Relaxed structures: amorphous SiO2/HfO2 with an oxide layer of 50% Ac and 50% Ga

Each slab has the added oxide between SiO2 below and HfO2 above. Learned potentials melted, quenched and relaxed it. DFT then relaxed only its middle, for up to 12 steps.

A slab (Ac4Ga4Hf24O108Si24), relaxed in r2SCAN:
164
Lattice="10.5 0 0 0 10.5 0 0 0 29" pbc="T T F"
O 0.076 7.246 5.023
O 2.615 6.814 5.199
O 3.907 4.44 5.603
O 7.717 6.801 5.552
O 5.443 2.107 5.689
O 6.523 4.466 5.74
O 1.752 9.341 5.664
O 3.986 0.092 5.849
O 5.176 6.732 5.841
Si 1.427 7.761 5.774
Si 3.738 6.014 6.031
Si 9.23 7.217 5.952
O 6.92 10.473 6.035
O 9.103 8.836 6.138
Si 5.208 3.607 6.166
Si 6.545 5.991 6.308
Si 5.449 0.635 6.369
Si 2.524 10.424 6.596
O 1.488 1.186 6.822
Si 8.323 10.082 6.805
O 9.348 0.839 7.007
O 10.342 3.313 7.036
O 9.539 5.99 6.996
O 1.266 7.563 7.391
Si 0.108 1.765 7.517
O 3.376 6.123 7.616
O 5.057 3.62 7.783
Si 10.142 4.735 7.816
O 5.37 0.556 7.988
O 6.45 5.825 7.958
O 2.964 9.984 8.115
O 7.96 9.428 8.232
O 1.083 5.178 8.427
Si 2.001 6.512 8.387
Si 5.653 4.68 8.846
Si 4.172 0.146 8.994
O 0.12 1.882 9.136
O 9.16 4.727 9.108
Si 8.549 9.782 9.683
O 8.303 0.873 9.858
O 3.765 1.433 9.865
O 6.781 4.161 9.884
O 4.373 4.734 9.913
O 2.231 7.13 9.861
O 4.78 9.517 9.928
O 10.179 9.564 9.91
Si 9.554 1.754 10.377
Si 8.28 4.377 10.404
O 7.809 8.984 10.864
O 8.947 3.064 10.998
O 1.996 0.034 11.058
Si 3.127 1.208 11.341
Si 0.446 10.128 11.261
Si 3.817 4.193 11.369
Si 2.807 6.862 11.358
O 4.317 7.413 11.549
O 10.319 1.07 11.608
O 2.949 2.787 11.727
O 2.647 5.291 11.717
Ga 4.606 9.275 11.665
O 8.241 5.274 11.777
O 4.01 0.406 12.46
O 4.89 4.306 12.538
O 10.378 6.372 12.474
O 2.083 7.676 12.547
O 0.089 9.131 12.468
Si 7.63 9.303 12.453
O 6.041 9.18 12.745
O 8.087 0.257 12.932
Si 9.332 5.28 13.08
Si 0.555 7.7 13.078
Ac 6.089 6.503 13.171
O 8.223 8.053 13.277
O 10.123 3.933 13.455
O 8.437 5.752 14.355
Si 8.147 0.635 14.554
Ac 3.348 4.051 14.693
O 0.359 7.618 14.674
O 4.835 8.143 14.836
O 9.641 1.101 14.861
O 6.958 1.655 14.917
Ga 10.268 2.789 14.87
O 5.246 5.355 15.01
Ac 5.017 10.44 15.13
O 1.548 2.428 15.317
Hf 8.483 7.81 15.34
O 7.742 9.718 15.302
O 2.799 6.142 15.887
O 6.901 7.102 16.102
O 4.745 2.745 16.295
Ac 7.034 4.06 16.301
O 9.602 3.513 16.422
Hf 4.756 6.887 16.397
O 2.565 8.927 16.4
Hf 1.339 7.379 16.512
Ga 1.562 1.616 16.932
O 9.784 8.112 16.865
O 3.183 0.872 17.308
O 5.322 5.345 17.6
O 5.131 10.066 17.72
O 0.601 0.336 17.915
O 0.77 5.801 17.855
Hf 4.735 2.069 18.131
O 8.329 5.125 18.115
Hf 10.101 4.138 18.246
O 1.333 2.839 18.346
O 4.021 7.525 18.326
Hf 3.12 9.446 18.262
O 8.123 10.302 18.252
O 6.732 2.309 18.401
Hf 9.855 9.288 18.493
O 1.372 8.278 18.59
Ga 6.493 9.45 18.757
O 6.883 7.75 18.967
O 4.117 3.55 19.136
Hf 4.521 5.517 19.384
O 9.564 2.568 19.498
Hf 7.951 1.328 19.658
Hf 0.89 1.391 19.745
Hf 7.996 6.352 19.669
O 9.608 7.759 19.739
Hf 0.932 6.627 19.75
O 2.517 0.101 19.939
O 9.93 5.248 20.144
O 6.36 0.103 20.194
O 9.824 0.102 20.188
O 6.322 5.29 20.226
O 2.613 5.593 20.151
O 1.002 1.32 21.839
O 4.492 1.319 21.838
O 7.998 1.315 21.836
O 1.005 6.567 21.82
O 4.488 6.567 21.821
O 7.998 6.561 21.817
O 1 4.037 22.031
O 4.5 4.038 22.032
O 7.999 4.033 22.022
O 1.003 9.291 22.021
O 4.498 9.292 22.021
O 8 9.287 22.015
Hf 6.25 5.149 22.305
Hf 9.75 5.148 22.305
Hf 2.749 5.155 22.31
Hf 2.75 10.411 22.319
Hf 6.25 10.405 22.314
Hf 9.751 10.405 22.314
Hf 1 2.568 23.426
Hf 4.5 2.568 23.425
Hf 8 2.566 23.422
Hf 1.002 7.815 23.406
Hf 4.498 7.816 23.407
Hf 8 7.813 23.401
O 2.749 1.272 23.801
O 6.25 1.27 23.791
O 9.749 1.268 23.794
O 2.75 3.717 23.844
O 6.253 3.714 23.844
O 9.746 3.713 23.843
O 2.748 6.522 23.785
O 6.248 6.521 23.772
O 9.751 6.518 23.773
O 2.75 8.965 23.838
O 6.252 8.961 23.833
O 9.748 8.958 23.831

A slab (Ac4Ga4Hf24O108Si24), relaxed in r2SCAN:
164
Lattice="10.5 0 0 0 10.5 0 0 0 29" pbc="T T F"
O 3.287 2.171 5.146
O 3.533 9.895 5.09
O 1.272 0.677 5.179
O 3.229 7.18 5.439
O 9.991 2.781 5.533
Si 2.821 0.724 5.693
O 2.45 4.68 5.657
O 5.011 3.895 5.834
O 9.232 0.253 5.882
Si 0.002 1.269 5.94
O 7.404 2.807 5.989
Si 3.462 3.5 6.053
Si 3.416 8.642 6.12
Si 2.376 6.126 6.351
Si 8.826 3.444 6.461
O 0.836 6.633 6.513
O 8.62 5.064 6.56
Si 6.089 3.212 6.837
O 1.993 8.897 6.916
O 7.237 9.408 7.008
O 4.726 8.61 7.054
Si 8.752 9.887 7.182
O 3.221 0.674 7.299
O 6.768 6.92 7.253
Si 0.744 7.982 7.443
O 9.786 8.64 7.354
O 0.48 1.343 7.5
O 5.498 1.942 7.659
O 3.233 3.182 7.652
Si 7.53 5.58 7.675
Si 6.188 8.374 7.671
O 6.457 4.384 7.888
O 3.021 6.167 7.866
O 9.069 2.975 8.003
Si 3.953 1.817 8.201
O 8.807 0.345 8.501
Si 9.789 1.639 8.56
O 1.113 7.542 8.984
O 8.322 5.854 9.055
Si 2.49 6.709 9.281
O 6.02 8.583 9.262
O 3.979 1.929 9.802
O 3.66 7.578 9.922
O 10.179 1.704 10.149
O 2.303 5.485 10.28
Si 4.755 8.671 10.274
O 4.003 10.061 10.325
Si 7.886 5.847 10.58
O 6.441 5.142 10.867
Si 4.303 0.967 11.099
O 7.71 7.346 11.144
O 9.061 5.143 11.478
O 1.982 3.459 11.636
Si 9.849 1.183 11.675
O 9.481 10.09 11.746
Si 2.562 4.953 11.776
O 5.303 8.375 11.767
O 5.689 1.015 11.857
O 3.143 1.181 12.22
O 8.633 2.039 12.342
O 4.157 4.912 12.276
Si 6.666 7.752 12.312
Si 5.782 4.988 12.368
O 0.627 1.441 12.661
Si 2.04 2.246 12.694
Ga 8.484 3.793 12.753
O 1.674 5.87 12.772
Ga 10.353 6 12.777
O 6.663 3.837 13.08
O 9.94 7.738 13.06
O 7.495 8.859 13.124
Si 9.152 9.141 13.06
O 6.165 6.426 13.161
O 9.732 4.604 13.826
Ac 6.602 0.747 14.069
O 2.329 2.916 14.123
O 9.267 10.065 14.352
O 5.432 9.177 15.236
O 4.577 1.365 15.327
O 5.261 4.239 15.433
Ac 4.451 6.959 15.619
Hf 3.497 3.111 15.756
Ac 0.527 -0.001 15.94
O 7.094 2.319 16.201
Ac 10.316 4.189 16.178
O 7.856 4.927 16.152
Ga 4.257 10.246 16.166
Si 6.621 3.876 16.266
O 2.648 4.989 16.254
O 2.853 8.947 16.288
O 2.237 1.725 16.508
O 9.714 1.838 16.502
O 6.248 4.199 17.83
Hf 8.225 1.519 17.927
O 9.652 6.302 17.865
O 4.096 0.045 18.047
O 3.858 3.324 17.991
O 4.202 6.976 17.996
O 9.367 10.158 17.963
O 6.871 10.399 18.012
O 1.64 6.953 18.115
O 1.295 3.517 18.17
O 7.035 7.263 18.196
O 1.528 10.407 18.236
O 8.948 3.538 18.271
Hf 2.598 5.183 18.395
Hf 7.907 5.4 18.419
Hf 2.538 1.729 18.531
Hf 2.672 8.662 18.456
Ga 7.819 8.916 18.689
O 6.474 1.952 19.376
Hf 5.457 0.169 19.578
Hf 5.282 3.581 19.566
Hf 0.076 6.875 19.588
Hf 10.419 3.457 19.699
Hf 5.437 7.106 19.664
Hf 0.034 10.373 19.675
O 9.122 1.556 19.912
O 1.11 1.715 19.948
O 1.165 5.191 19.919
O 6.44 5.324 19.946
O 1.161 8.641 19.889
O 3.877 5.191 19.994
O 9.129 8.62 20.021
O 3.897 8.676 20.044
O 6.4 8.89 20.013
O 3.959 1.736 20.075
O 9.118 5.267 20.143
O 5.016 3.464 21.733
O 10.268 3.458 21.749
O 5.017 6.965 21.729
O 10.268 6.96 21.75
O 5.015 10.466 21.732
O 10.266 10.457 21.746
O 2.49 3.464 21.931
O 7.742 3.466 21.938
O 2.487 6.963 21.926
O 7.744 6.968 21.938
O 2.488 10.461 21.928
O 7.74 10.47 21.939
Hf 3.607 1.713 22.214
Hf 8.858 1.716 22.233
Hf 3.606 5.215 22.213
Hf 8.859 5.216 22.233
Hf 3.606 8.713 22.211
Hf 8.858 8.719 22.232
Hf 1.027 3.46 23.328
Hf 6.268 3.467 23.32
Hf 1.026 6.961 23.328
Hf 6.268 6.968 23.318
Hf 1.026 10.459 23.326
Hf 6.267 10.469 23.321
O 2.178 1.71 23.745
O 4.977 1.72 23.689
O 10.236 1.71 23.702
O 2.174 5.215 23.745
O 4.975 5.221 23.687
O 10.231 5.209 23.706
O 2.175 8.708 23.746
O 4.976 8.718 23.685
O 10.231 8.717 23.705
O 7.418 1.72 23.756
O 7.416 5.218 23.75
O 7.415 8.72 23.751

A slab (Ac4Ga4Hf24O108Si24), relaxed in r2SCAN:
164
Lattice="10.5 0 0 0 10.5 0 0 0 29" pbc="T T F"
O 6.418 1.572 5.269
O 6.151 4.342 5.295
O 4.098 6.416 5.27
O 1.29 6.825 5.315
O 8.534 3.008 5.442
O 9.166 7.465 5.415
O 7.341 9.453 5.576
O 0.769 2.7 5.841
Si 6.956 3.012 5.839
O 6.619 6.899 5.846
O 4.811 10.078 5.834
O 10.021 4.987 5.904
Si 5.498 5.743 5.903
Si 6.309 0.128 6.029
Si 10.364 6.546 6.045
Si 2.75 7.057 6.009
Si 7.791 7.989 6.129
Si 9.867 3.431 6.25
O 2.774 8.665 6.24
O 2.642 0.963 6.299
Si 3.431 10.082 6.663
Si 2.055 2.389 6.797
O 3.116 3.634 6.818
O 5.06 5.32 7.409
O 2.64 6.227 7.403
O 6.863 2.955 7.472
O 6.517 0.387 7.614
O 10.346 6.828 7.656
O 8.091 8.083 7.737
O 9.66 3.035 7.824
Si 3.524 4.917 7.762
O 3.594 10.123 8.27
O 1.585 2.335 8.356
Si 6.589 1.735 8.499
Si 9.029 7.041 8.576
O 8.13 5.674 8.75
Si 0.26 3.027 9.033
O 3.249 4.723 9.358
O 5.335 1.995 9.491
O 1.447 9.037 9.459
Si 3.031 9.352 9.544
O 7.815 1.403 9.579
O 0.473 4.477 9.637
O 3.905 7.981 9.668
O 6.001 4.42 9.824
Si 7.085 5.58 10.016
O 9.621 7.532 9.981
O 10.257 2.053 10.224
O 6.335 7.025 10.262
O 9.681 10.015 10.294
Si 0.164 8.757 10.442
Si 9.067 1.008 10.559
Si 5.483 3.125 10.645
Si 4.855 7.371 10.819
O 3.4 10.292 10.818
Si 3.291 4.759 10.993
O 7.93 5.185 11.327
O 4.045 3.361 11.352
O 4.216 6.037 11.41
Ac 10.37 5.504 11.62
O 0.737 8.074 11.78
O 6.485 2.896 11.898
O 2.141 4.963 12.109
O 4.688 8.404 12.098
O 8.81 1.039 12.151
Si 4.236 9.991 12.161
O 5.542 0.316 12.464
O 9.622 3.59 13.095
Hf 7.698 4.33 13.184
Ga 5.906 1.847 13.341
O 3.076 10.028 13.345
Ga 9.889 1.83 13.399
O 1.294 1.712 13.61
O 5.97 5.171 13.627
Ac 2.323 7.494 13.597
O 8.782 5.936 13.875
Si 1.844 0.309 14.162
O 0.648 9.719 14.218
O 4.411 1.935 14.409
O 7.2 2.676 14.351
O 3.986 6.376 14.794
Si 5.455 5.778 15.021
O 9.246 1.166 15.072
Ac 2.818 3.83 15.056
O 1.27 5.799 15.178
Ga 9.749 9.924 15.467
O 6.581 6.827 15.591
O 2.502 0.412 15.671
Hf 8.627 6.455 15.737
O 8.703 8.475 15.693
O 5.279 4.551 16.088
O 1.715 8.079 16.056
O 6.512 0.713 16.212
Hf 4.566 1.003 16.177
Hf 7.915 2.314 16.246
O 7.993 4.465 16.273
Si 1.315 6.586 16.603
O 1.429 3.195 16.766
Ga 1.901 9.645 16.969
O 0.098 10.175 17.097
O 4.168 2.531 17.211
O 10.292 6.391 17.212
Ac 6.49 8.691 17.387
O 4.115 9.839 17.365
O 9.45 2.524 17.667
Hf 6.521 4.921 17.769
O 2.358 6.255 17.77
O 5.212 6.434 17.938
O 7.863 6.635 17.881
O 6.876 2.765 18.075
O 8.171 9.898 18.479
Hf 1.048 2.823 18.565
O 1.751 9.284 18.794
O 2.46 1.38 19.038
Hf 9.979 9.824 19.021
Hf 9.349 6.114 19.13
Hf 4.068 2.701 19.198
O 2.564 4.07 19.22
Hf 3.752 6.112 19.164
Hf 8.487 2.823 19.338
Hf 3.534 9.937 19.347
O 7.838 4.702 19.42
O 10.287 4.285 19.615
O 5.086 4.497 19.612
O 10.205 1.227 19.742
O 10.099 7.887 19.736
O 4.475 8.093 19.695
O 4.965 0.925 19.759
O 3.755 2.743 21.375
O 9.005 2.743 21.378
O 3.755 6.245 21.376
O 9.005 6.244 21.378
O 3.756 9.743 21.375
O 9.005 9.742 21.377
O 1.032 2.74 21.578
O 6.284 2.743 21.573
O 1.033 6.24 21.576
O 6.284 6.242 21.572
O 1.033 9.741 21.575
O 6.283 9.743 21.572
Hf 5.172 0.994 21.86
Hf 10.422 0.989 21.863
Hf 5.172 4.493 21.858
Hf 10.421 4.49 21.864
Hf 5.171 7.992 21.858
Hf 10.421 7.99 21.863
Hf 2.508 2.74 22.963
Hf 7.757 2.741 22.963
Hf 2.508 6.239 22.963
Hf 7.758 6.242 22.963
Hf 2.509 9.739 22.962
Hf 7.756 9.742 22.962
O 3.805 0.992 23.332
O 9.054 0.991 23.335
O 3.804 4.492 23.331
O 9.053 4.493 23.337
O 3.805 7.993 23.334
O 9.054 7.992 23.337
O 1.363 0.989 23.388
O 6.612 0.993 23.385
O 1.363 4.49 23.391
O 6.612 4.493 23.386
O 1.365 7.99 23.387
O 6.613 7.993 23.384

A slab (Ac4Ga4Hf24O108Si24), relaxed in r2SCAN:
164
Lattice="10.5 0 0 0 10.5 0 0 0 29" pbc="T T F"
O 2.559 4.74 5.148
O 5.259 4.156 5.218
O 4.433 6.752 5.162
O 10.474 4.151 5.485
Si 4.066 5.213 5.596
O 2.59 8.597 5.595
O 5.955 1.586 5.702
O 5.133 9.379 5.658
O 7.864 3.404 5.896
O 10.284 9.016 5.873
Si 4.122 8.143 6.001
Si 6.244 3.152 6.082
Si 1.242 4.993 6.1
O 0.971 6.608 6.131
O 7.634 10.082 6.159
Si 6.064 0.06 6.316
Si 1.165 8.214 6.302
Si 9.262 3.897 6.56
Si 8.955 9.348 6.798
O 3.843 5.244 7.195
O 9.126 5.378 7.202
O 8.441 7.936 7.372
O 5.896 3.523 7.628
O 4.256 7.725 7.599
O 1.379 4.453 7.651
O 5.434 0.229 7.816
O 9.848 2.943 7.774
O 1.408 8.662 7.835
O 6.817 6.023 7.976
O 9.446 10.3 8.012
Si 8.358 6.497 8.052
Si 3.867 6.323 8.389
O 7.682 1.65 8.528
Si 0.545 3.571 8.749
Si 6.134 4.733 8.689
Si 6.311 0.858 9.046
Si 8.678 0.528 9.222
O 1.237 2.171 9.294
O 2.683 6.961 9.318
O 4.867 5.525 9.407
Si 1.591 8.229 9.39
O 8.719 6.403 9.627
O 7.309 10.22 9.793
O 6.957 4.135 9.934
O 0.168 4.642 9.897
O 5.469 1.862 9.985
O 1.623 9.8 9.977
O 0.434 7.415 10.205
O 9.848 0.704 10.338
Si 1.016 0.822 10.251
Si 10.073 6.055 10.503
Si 6.44 2.88 10.902
O 7.558 2.009 11.538
O 4.512 8.195 11.459
O 1.622 1.3 11.657
Ac 6.318 6.704 11.744
O 5.491 3.769 11.904
O 9.653 5.714 12.031
O 7.855 8.158 11.987
Ac 7.78 10.324 12.711
Si 2.593 1.052 12.945
O 4.052 1.811 12.918
Si 4.191 8.89 12.88
O 2.909 9.954 12.927
O 1.348 6.388 13.098
Si 4.764 3.233 13.274
O 5.481 9.73 13.375
Si 0.027 5.53 13.455
O 3.681 4.335 13.694
O 0.479 4.01 13.82
Ga 2.926 6.083 13.904
O 4.01 7.562 13.905
O 1.816 1.792 14.169
O 8.543 2.334 14.217
O 5.988 2.915 14.298
Ga 10.36 2.246 14.482
O 9.632 6.142 14.7
O 10.469 0.341 15.007
O 7.645 10.062 15.103
Si 7.418 3.015 15.18
O 7.732 4.568 15.515
Ac 5.292 0.437 15.646
Hf 2.145 3.631 15.615
O 2.553 5.593 15.624
O 3.152 9.801 15.768
Si 8.516 5.943 15.896
O 7.506 7.182 16.019
O 3.631 2.473 16.119
O 0.294 2.873 16.144
Ga 1.525 10.432 16.053
Hf 9.161 9.899 16.247
O 7.083 2.128 16.468
O 0.538 8.854 16.625
Ac 3.481 7.623 16.924
O 9.18 5.961 17.448
O 5.529 9.04 17.467
O 9.229 0.739 17.686
O 1.641 0.928 17.698
O 1.968 3.705 17.743
O 5.375 6.32 17.791
O 8.693 8.706 17.877
O 5.126 1.041 17.99
O 5.388 3.58 18.025
O 1.628 6.536 17.985
Hf 6.864 7.661 17.994
O 8.744 3.33 18.134
Hf 0.063 2.499 18.169
Hf 3.703 2.516 18.211
Hf 10.467 7.563 18.193
Ga 6.998 2.609 18.371
O 3.333 9.206 19.053
Hf 5.146 10.145 19.334
Hf 8.793 4.929 19.449
Hf 1.934 5.145 19.427
Hf 5.296 5.108 19.416
Hf 8.711 10.261 19.443
O 0.149 9.162 19.455
Hf 1.777 10.376 19.472
O 0.178 3.987 19.569
O 6.942 9.166 19.586
O 7.212 1.229 19.688
O 3.557 3.928 19.684
O 7.202 6.496 19.696
O 7.036 3.993 19.818
O 0.045 1.238 19.862
O 3.433 1.2 19.868
O 3.57 6.417 19.893
O 10.359 6.483 19.885
O 1.793 0.083 21.513
O 5.292 0.084 21.513
O 8.795 0.084 21.514
O 1.792 5.335 21.512
O 5.293 5.335 21.512
O 8.794 5.335 21.511
O 1.793 2.609 21.705
O 5.293 2.61 21.707
O 8.791 2.61 21.705
O 1.792 7.861 21.703
O 5.293 7.861 21.707
O 8.793 7.86 21.705
Hf 0.041 1.495 21.995
Hf 3.542 1.494 21.996
Hf 7.042 1.495 21.996
Hf 0.042 6.745 21.994
Hf 3.542 6.746 21.994
Hf 7.042 6.746 21.994
Hf 1.793 4.081 23.095
Hf 5.293 4.081 23.095
Hf 8.793 4.082 23.095
Hf 1.793 9.331 23.096
Hf 5.294 9.331 23.097
Hf 8.794 9.331 23.097
O 0.043 0.125 23.47
O 3.543 0.125 23.471
O 7.042 0.124 23.47
O 0.042 2.934 23.518
O 3.543 2.934 23.521
O 7.042 2.933 23.523
O 0.042 5.375 23.468
O 3.542 5.375 23.468
O 7.045 5.375 23.468
O 0.043 8.183 23.519
O 3.542 8.183 23.52
O 7.043 8.183 23.522

A slab (Ac4Ga4Hf24O108Si24), relaxed in r2SCAN:
164
Lattice="10.5 0 0 0 10.5 0 0 0 29" pbc="T T F"
O 8.712 0.802 5.13
O 0.924 1.578 5.244
O 3.571 0.845 5.296
O 3.072 6.178 5.285
O 9.361 3.34 5.372
O 2.744 3.464 5.385
O 6.132 10.405 5.528
O 8.337 8.736 5.571
Si 9.87 1.815 5.709
O 0.664 5.128 5.693
Si 2.43 1.911 5.813
O 8.807 6.131 5.781
O 4.128 8.732 5.755
Si 2.249 4.91 5.934
Si 7.721 10.218 5.873
Si 9.651 4.77 6.115
Si 4.583 10.281 6.054
Si 3.612 7.319 6.341
Si 8.448 7.494 6.611
O 4.711 6.505 7.22
O 9.931 1.533 7.313
O 7.008 7.413 7.305
O 2.51 1.845 7.441
O 2.352 7.602 7.351
O 7.852 10.403 7.486
O 2.392 4.998 7.559
O 4.439 0.126 7.657
O 9.295 4.494 7.688
O 9.434 7.773 7.889
O 7.606 2.42 7.982
O 6.715 4.896 8.07
Si 6.062 6.389 8.08
Si 8.604 1.15 8.166
Si 7.96 3.932 8.44
Si 2.115 6.365 8.39
Si 3.667 1.329 8.459
O 4.771 2.489 8.835
O 0.682 6.532 9.141
Si 9.906 7.481 9.368
O 5.848 6.909 9.595
O 9.056 0.807 9.662
O 3.041 6.437 9.731
O 3.009 0.792 9.856
O 3.008 3.671 10.038
O 8.296 3.877 10.018
O 10.069 8.873 10.17
Si 4.557 3.169 10.301
O 8.831 6.699 10.27
O 5.48 4.489 10.43
O 0.371 3.708 10.527
Si 9.825 10.373 10.713
Si 5.652 5.986 10.906
O 0.823 0.272 11.117
Si 1.862 3.685 11.149
Si 9.398 3.735 11.186
Si 2.803 6.433 11.348
Si 2.367 0.815 11.371
O 4.795 2.295 11.593
Si 8.494 6.367 11.811
O 4.399 6.464 11.843
O 6.903 6.19 11.883
O 2.06 2.321 11.99
O 2.122 5.072 11.958
O 2.133 7.678 12.049
O 9.15 2.444 12.072
O 8.973 10.405 12.122
O 9.259 5.006 12.191
O 2.98 10.395 12.521
O 8.925 7.529 12.871
Si 9.092 1.238 13.146
Ac 0.781 9.047 13.421
Ac 4.592 8.381 13.735
O 0.064 0.943 13.775
Ac 4.774 2.109 14.026
O 7.969 1.603 14.234
O 5.662 10.357 14.209
Si 8.217 7.677 14.395
O 6.766 6.949 14.471
O 8.246 9.226 14.799
O 2.599 8.689 14.899
O 2.707 2.199 15.043
Ga 1.055 1.654 15.184
O 6.747 4.079 15.32
O 9.053 6.778 15.427
Hf 6.734 10.146 15.907
Hf 8.026 2.659 16.085
O 10.16 2.321 16.169
Hf 7.447 5.726 16.155
O 5.548 8.493 16.216
O 0.958 0.1 16.33
O 5.82 1.465 16.285
Ga 2.093 9.133 16.571
O 8.859 4.415 16.788
O 8.254 0.775 16.87
O 0.931 7.88 17.116
Hf 10.114 0.89 17.727
O 6.318 6.201 17.806
O 3.388 9.347 17.89
O 7.091 2.847 18.024
Hf 5.121 8.086 18.124
O 6.191 10.033 18.134
O 4.282 3.207 18.184
O 3.861 6.386 18.231
Hf 5.494 1.578 18.314
Ga 9.887 4.698 18.343
O 8.929 6.408 18.266
O 9.21 9.584 18.318
Hf 10.219 7.914 18.61
O 9.962 2.808 18.707
Ga 4.954 4.842 18.775
O 1.046 5.331 18.942
O 1.222 0.56 19.011
Ac 2.124 2.896 19.443
Hf 2.53 6.495 19.745
O 6.502 8.076 19.656
Hf 2.612 9.84 19.749
Hf 7.672 9.889 19.73
Hf 8.05 2.789 19.792
Hf 7.545 6.324 19.78
O 6.42 4.644 19.91
O 1.281 8.157 19.86
O 3.802 0.991 19.987
O 6.603 1.249 19.963
O 9.049 0.996 20.191
O 8.996 4.667 20.184
O 3.617 4.774 20.244
O 3.844 8.149 20.194
O 8.932 8.082 20.316
O 2.586 2.864 21.866
O 7.84 2.882 21.865
O 2.591 6.353 21.872
O 7.843 6.381 21.864
O 2.585 9.876 21.875
O 7.837 9.87 21.873
O 5.114 2.873 22.053
O 10.363 2.875 22.067
O 5.116 6.369 22.055
O 10.37 6.376 22.064
O 5.109 9.874 22.069
O 10.364 9.872 22.08
Hf 3.995 4.619 22.35
Hf 3.994 1.124 22.356
Hf 9.251 1.125 22.358
Hf 9.25 4.627 22.351
Hf 4.002 8.118 22.353
Hf 9.25 8.122 22.363
Hf 6.579 2.877 23.446
Hf 6.584 6.372 23.446
Hf 1.334 2.871 23.454
Hf 1.334 6.367 23.457
Hf 1.335 9.871 23.463
Hf 6.582 9.874 23.454
O 2.624 1.124 23.832
O 7.87 1.131 23.82
O 2.624 4.61 23.826
O 7.871 4.631 23.817
O 2.626 8.114 23.82
O 7.874 8.123 23.829
O 0.183 1.125 23.888
O 5.432 1.13 23.879
O 0.181 4.625 23.884
O 5.429 4.623 23.875
O 0.186 8.117 23.893
O 5.435 8.12 23.877

A slab (Ac4Ga4Hf24O108Si24), relaxed in r2SCAN:
164
Lattice="10.5 0 0 0 10.5 0 0 0 29" pbc="T T F"
O 4.519 5.859 5.055
O 6.736 7.377 5.194
O 4.384 8.617 5.157
O 4.951 3.143 5.39
O 8.844 5.83 5.533
O 5.227 0.574 5.592
Si 5.155 7.275 5.578
O 8.979 3.137 5.731
O 2.621 10.382 5.844
O 0.638 4.596 5.989
Si 4.517 4.554 6.046
Si 8.043 7.101 6.129
Si 4.161 9.939 6.064
O 8.569 0.456 6.238
Si 9.541 4.578 6.248
O 9.036 8.365 6.191
O 1.422 2.11 6.299
Si 5.426 1.963 6.407
O 3.075 4.313 6.74
Si 8.461 1.982 6.753
Si 1.598 0.597 6.88
Si 1.624 3.633 6.854
O 6.899 2.22 6.973
Si 9.264 9.726 7.028
O 0.322 10.137 7.072
O 5.689 4.797 7.153
O 5.017 7.252 7.205
O 7.51 6.721 7.627
O 4.37 9.854 7.703
O 4.508 1.939 7.761
O 9.303 4.631 7.882
Si 6.006 6.187 7.926
O 9.339 2.092 8.135
O 2.257 0.732 8.358
O 1.1 3.578 8.407
Si 3.866 0.668 8.544
O 8.564 9.489 8.495
Si 10.008 3.449 8.767
O 5.828 5.997 9.5
Si 7.947 9.526 9.981
O 4.229 0.51 10.095
O 7.146 0.383 10.201
O 9.76 3.924 10.285
O 6.92 8.276 10.321
Si 6.617 6.729 10.688
O 8.102 6.092 10.956
O 9.16 9.228 11.068
Ga 5.619 0.366 11.208
O 0.58 0.588 11.325
Si 9.339 5.096 11.332
O 1.198 8.488 11.697
O 2.542 2.472 11.756
O 0.1 6.029 11.784
Si 0.011 9.655 11.855
O 2.78 6.281 12.031
O 5.644 6.643 11.991
O 4.428 4.323 12.069
Si 1.333 1.594 12.379
Si 1.339 6.948 12.356
O 5.14 1.839 12.491
O 8.723 4.246 12.544
Si 3.869 2.914 12.635
Si 4.281 5.862 12.607
O 6.305 10.009 12.736
O 8.222 1.602 13.137
O 0.188 2.522 13.104
Si 9.116 2.914 13.34
O 3.785 8.288 13.444
O 1.984 0.648 13.509
O 10.209 9.64 13.453
Ga 6.503 1.104 13.646
Ac 7.927 8.116 13.672
O 1.17 7.324 13.931
Hf 2.07 9.289 14.096
O 3.37 3.016 14.162
O 4.523 5.85 14.194
O 8.909 3.309 14.896
Si 4.557 8.365 14.875
O 8.559 6.061 14.953
O 6.12 8.244 15.204
O 3.859 9.828 15.241
O 6.612 1.181 15.431
Ac 9.666 0.763 15.829
Si 8.537 4.671 15.78
Ga 3.663 5.696 15.793
O 8.566 9.08 15.829
O 1.937 5.074 15.875
Hf 2.513 3.036 15.961
O 1.353 9.542 15.963
O 3.697 7.554 16.066
Ac 0.315 6.977 16.401
O 0.684 2.478 16.479
Ga 5.234 1.076 16.583
O 3.423 1.359 16.66
O 7.281 4.252 16.692
O 4.123 4.167 16.801
O 9.82 4.77 16.774
Hf 3.074 9.483 17.199
Hf 7.233 8.623 17.319
O 5.305 9.856 17.412
O 9.004 2.158 18.048
O 5.91 7.294 18.017
O 8.784 7.407 17.975
O 5.643 2.169 18.104
O 2.078 7.931 18.053
Hf 0.099 3.67 18.284
O 2.105 3.019 18.493
Hf 7.322 3.401 18.514
O 7.814 10.089 18.73
Hf 4.116 3.632 18.759
O 0.671 5.573 18.858
O 3.105 10.428 18.988
O 0.352 0.228 19.068
O 8.816 4.571 19.285
O 5.899 4.557 19.355
O 3.539 5.435 19.393
Hf 9.097 0.913 19.698
Hf 5.44 6.514 19.72
Hf 9.14 6.516 19.711
Hf 2.065 6.845 19.689
Ac 5.475 0.165 19.762
Hf 1.913 1.335 19.758
O 7.408 2.106 20.223
O 0.171 2.489 20.23
O 3.81 2.262 20.288
O 7.304 7.338 20.305
O 0.249 7.635 20.322
O 3.909 7.805 20.284
O 2.057 1.128 21.933
O 5.55 1.126 21.934
O 9.044 1.126 21.935
O 2.054 6.384 21.908
O 5.547 6.38 21.912
O 9.046 6.381 21.909
O 2.054 3.655 22.118
O 5.549 3.652 22.128
O 9.05 3.652 22.123
O 2.056 8.911 22.106
O 5.559 8.909 22.109
O 9.054 8.91 22.107
Hf 0.302 2.54 22.415
Hf 3.801 2.537 22.42
Hf 7.299 2.538 22.421
Hf 0.305 7.795 22.386
Hf 3.806 7.792 22.388
Hf 7.304 7.791 22.39
Hf 2.053 5.133 23.497
Hf 5.55 5.133 23.504
Hf 9.051 5.132 23.499
Hf 2.057 10.37 23.51
Hf 5.556 10.37 23.513
Hf 9.054 10.37 23.512
O 0.303 1.166 23.885
O 3.803 1.165 23.894
O 7.299 1.167 23.895
O 0.304 3.985 23.933
O 3.798 3.982 23.94
O 7.302 3.985 23.938
O 0.301 6.425 23.858
O 3.799 6.424 23.865
O 7.299 6.425 23.867
O 0.306 9.222 23.924
O 3.807 9.221 23.924
O 7.308 9.222 23.929
